Relaxed structures: GdRuO4

Films of GdRuO4 with (001) faces were cut to different thicknesses. Each has the bulk's composition, and bare surfaces. Indices refer to the conventional cell of the ordered crystal (P21/c). The in-plane lattice was held at the bulk's, and all atoms relaxed.

The (001) surface of GdRuO4 (P21/c), 3.6 Å film, spin-polarized, not the ground state, relaxed in PBEsol:
12
Lattice="7.5132 0 0 0 5.2953 0 0 0 15.8771" pbc="T T F"
O 3.001 4.583 6.359
Gd 1.77 1.158 7.097
O 7.319 2.504 7.132
O 7.306 0.077 7.29
O 4.464 2.275 7.462
Ru 5.97 1.288 7.913
Ru 3.476 3.936 7.964
O 4.983 4.923 8.415
O 2.14 2.724 8.587
O 2.128 5.151 8.745
Gd 0.163 3.806 8.78
O 6.445 1.936 9.518

The (001) surface of GdRuO4 (P21/c), 7.2 Å film, spin-polarized, not the ground state, relaxed in PBEsol (doubtful):
24
Lattice="7.5132 0 0 0 5.2953 0 0 0 19.4888" pbc="T T F"
O 2.943 4.351 6.504
Gd 2.103 1.056 7.011
O 6.85 2.686 7.015
O 0.06 0.263 7.413
O 4.246 2.101 7.464
Ru 5.992 1.284 7.782
Ru 3.598 3.815 8.153
O 5.079 4.943 8.156
O 1.951 2.667 8.506
Gd 0.128 3.853 8.883
O 2.436 5.244 8.883
O 6.167 2.041 9.45
O 3.924 3.254 10.039
O 0.142 0.051 10.606
Gd 2.45 1.442 10.605
O 0.626 2.628 10.983
O 5.012 0.352 11.333
Ru 6.493 1.48 11.336
Ru 4.099 4.011 11.707
O 5.845 3.194 12.025
O 2.518 5.032 12.075
O 3.241 2.609 12.474
Gd 0.475 4.24 12.477
O 7.148 0.944 12.985

The (001) surface of GdRuO4 (P21/c), 10.8 Å film, spin-polarized, not the ground state, relaxed in PBEsol (doubtful):
36
Lattice="7.5132 0 0 0 5.2953 0 0 0 23.1005" pbc="T T F"
O 2.972 4.371 6.509
Gd 2.089 1.05 6.982
O 6.86 2.687 7.023
O 0.044 0.248 7.384
O 4.256 2.115 7.499
Ru 6.004 1.282 7.788
Ru 3.61 3.828 8.175
O 5.067 4.968 8.164
O 1.981 2.658 8.486
O 2.369 5.235 8.85
Gd 0.171 3.854 8.891
O 6.191 2.069 9.454
O 3.88 3.405 10.096
Gd 2.605 1.486 10.517
O 7.512 5.258 10.608
O 0.687 2.513 11.006
O 4.882 0.476 11.132
Ru 6.503 1.449 11.266
Ru 4.233 4.096 11.835
O 5.853 3.123 11.968
O 2.535 5.161 12.094
O 3.224 2.61 12.492
Gd 0.617 4.134 12.583
O 6.855 0.757 13.004
O 4.544 4.717 13.646
Gd 3.051 1.207 14.209
O 0.853 2.587 14.251
O 1.241 0.01 14.614
Ru 7.125 1.18 14.926
O 5.668 2.32 14.937
Ru 4.731 3.93 15.313
O 6.479 4.763 15.601
O 3.178 2.895 15.717
O 3.875 0.039 16.078
Gd 1.133 3.698 16.118
O 0.25 1.723 16.591
